Relaxed structures: Co2Pt4AuCu

Biaxial strain was applied to Co2Pt4AuCu in the (110) plane. Positive strain is tensile. The atoms and the rest of the lattice relaxed, so that the only stress is the imposed one.

Co2Pt4AuCu (P4mm), spin-polarized, relaxed in r2SCAN:
{"group": "P4mm", "cell": {"a": 2.734, "c": 15.133}, "sites": [["Au", "1a", 0, 0, 0.5017], ["Co", "1a", 0, 0, 0.2413], ["Co", "1a", 0, 0, 0.9991], ["Cu", "1a", 0, 0, 0.7615], ["Pt", "1b", 0.5, 0.5, 0.1197], ["Pt", "1b", 0.5, 0.5, 0.3564], ["Pt", "1b", 0.5, 0.5, 0.6443], ["Pt", "1b", 0.5, 0.5, 0.8824]]}

Co2Pt4AuCu (P4mm), -3% biaxial strain in the (110) plane, spin-polarized, relaxed in PBEsol:
{"group": "Cmm2", "cell": {"a": 3.727, "b": 3.985, "c": 14.513}, "sites": [["Au", "2a", 0, 0, 0.5009], ["Co", "2a", 0, 0, 0.2415], ["Co", "2a", 0, 0, 0.9992], ["Cu", "2a", 0, 0, 0.7617], ["Pt", "2b", 0, 0.5, 0.1201], ["Pt", "2b", 0, 0.5, 0.3566], ["Pt", "2b", 0, 0.5, 0.6433], ["Pt", "2b", 0, 0.5, 0.8829]]}

Co2Pt4AuCu (P4mm), -3% biaxial strain in the (110) plane, spin-polarized, relaxed in r2SCAN:
{"group": "Cmm2", "cell": {"a": 3.751, "b": 4.04, "c": 14.679}, "sites": [["Au", "2a", 0, 0, 0.502], ["Co", "2a", 0, 0, 0.2418], ["Co", "2a", 0, 0, 0.9985], ["Cu", "2a", 0, 0, 0.761], ["Pt", "2b", 0, 0.5, 0.12], ["Pt", "2b", 0, 0.5, 0.3576], ["Pt", "2b", 0, 0.5, 0.6442], ["Pt", "2b", 0, 0.5, 0.8812]]}

Co2Pt4AuCu (P4mm), -1.5% biaxial strain in the (110) plane, spin-polarized, relaxed in PBEsol:
{"group": "Cmm2", "cell": {"a": 3.784, "b": 3.913, "c": 14.737}, "sites": [["Au", "2a", 0, 0, 0.5008], ["Co", "2a", 0, 0, 0.2414], ["Co", "2a", 0, 0, 0.9994], ["Cu", "2a", 0, 0, 0.7617], ["Pt", "2b", 0, 0.5, 0.1201], ["Pt", "2b", 0, 0.5, 0.3562], ["Pt", "2b", 0, 0.5, 0.6432], ["Pt", "2b", 0, 0.5, 0.8833]]}

Co2Pt4AuCu (P4mm), -1.5% biaxial strain in the (110) plane, spin-polarized, relaxed in r2SCAN:
{"group": "Cmm2", "cell": {"a": 3.809, "b": 3.948, "c": 14.906}, "sites": [["Au", "2a", 0, 0, 0.5019], ["Co", "2a", 0, 0, 0.2415], ["Co", "2a", 0, 0, 0.9988], ["Cu", "2a", 0, 0, 0.7613], ["Pt", "2b", 0, 0.5, 0.1198], ["Pt", "2b", 0, 0.5, 0.3569], ["Pt", "2b", 0, 0.5, 0.6443], ["Pt", "2b", 0, 0.5, 0.8819]]}

Co2Pt4AuCu (P4mm), +1.5% biaxial strain in the (110) plane, spin-polarized, relaxed in PBEsol:
{"group": "Cmm2", "cell": {"a": 3.771, "b": 3.9, "c": 15.186}, "sites": [["Au", "2a", 0, 0, 0.4997], ["Co", "2a", 0, 0, 0], ["Co", "2a", 0, 0, 0.759], ["Cu", "2a", 0, 0, 0.238], ["Pt", "2b", 0, 0.5, 0.1156], ["Pt", "2b", 0, 0.5, 0.3571], ["Pt", "2b", 0, 0.5, 0.6446], ["Pt", "2b", 0, 0.5, 0.8798]]}

Co2Pt4AuCu (P4mm), +1.5% biaxial strain in the (110) plane, spin-polarized, relaxed in r2SCAN:
{"group": "Cmm2", "cell": {"a": 3.789, "b": 3.925, "c": 15.36}, "sites": [["Au", "2a", 0, 0, 0.4984], ["Co", "2a", 0, 0, 0.0007], ["Co", "2a", 0, 0, 0.759], ["Cu", "2a", 0, 0, 0.2385], ["Pt", "2b", 0, 0.5, 0.1174], ["Pt", "2b", 0, 0.5, 0.3559], ["Pt", "2b", 0, 0.5, 0.6438], ["Pt", "2b", 0, 0.5, 0.88]]}

Co2Pt4AuCu (P4mm), +3% biaxial strain in the (110) plane, spin-polarized, relaxed in PBEsol:
{"group": "Cmm2", "cell": {"a": 3.701, "b": 3.957, "c": 15.411}, "sites": [["Au", "2a", 0, 0, 0.4999], ["Co", "2a", 0, 0, 0.7592], ["Co", "2a", 0, 0, 0.9997], ["Cu", "2a", 0, 0, 0.2378], ["Pt", "2b", 0, 0.5, 0.1151], ["Pt", "2b", 0, 0.5, 0.3572], ["Pt", "2b", 0, 0.5, 0.645], ["Pt", "2b", 0, 0.5, 0.8797]]}

Co2Pt4AuCu (P4mm), +3% biaxial strain in the (110) plane, spin-polarized, relaxed in r2SCAN:
{"group": "Cmm2", "cell": {"a": 3.714, "b": 3.983, "c": 15.587}, "sites": [["Au", "2a", 0, 0, 0.4985], ["Co", "2a", 0, 0, 0.0005], ["Co", "2a", 0, 0, 0.7592], ["Cu", "2a", 0, 0, 0.2384], ["Pt", "2b", 0, 0.5, 0.1172], ["Pt", "2b", 0, 0.5, 0.356], ["Pt", "2b", 0, 0.5, 0.6439], ["Pt", "2b", 0, 0.5, 0.88]]}

Co2Pt4AuCu (P4mm), +3% biaxial strain in the (110) plane, other dimensions held, spin-polarized, relaxed in PBEsol:
{"group": "Cmm2", "cell": {"a": 3.842, "b": 3.957, "c": 15.411}, "sites": [["Au", "2a", 0, 0, 0.4997], ["Co", "2a", 0, 0, 0.759], ["Co", "2a", 0, 0, 0], ["Cu", "2a", 0, 0, 0.2378], ["Pt", "2b", 0, 0.5, 0.1147], ["Pt", "2b", 0, 0.5, 0.3568], ["Pt", "2b", 0, 0.5, 0.6457], ["Pt", "2b", 0, 0.5, 0.8799]]}

Co2Pt4AuCu (P4mm), +3% biaxial strain in the (110) plane, other dimensions held, spin-polarized, relaxed in r2SCAN:
{"group": "Cmm2", "cell": {"a": 3.867, "b": 3.983, "c": 15.587}, "sites": [["Au", "2a", 0, 0, 0.498], ["Co", "2a", 0, 0, 0.0008], ["Co", "2a", 0, 0, 0.7592], ["Cu", "2a", 0, 0, 0.2385], ["Pt", "2b", 0, 0.5, 0.117], ["Pt", "2b", 0, 0.5, 0.3552], ["Pt", "2b", 0, 0.5, 0.6447], ["Pt", "2b", 0, 0.5, 0.8803]]}
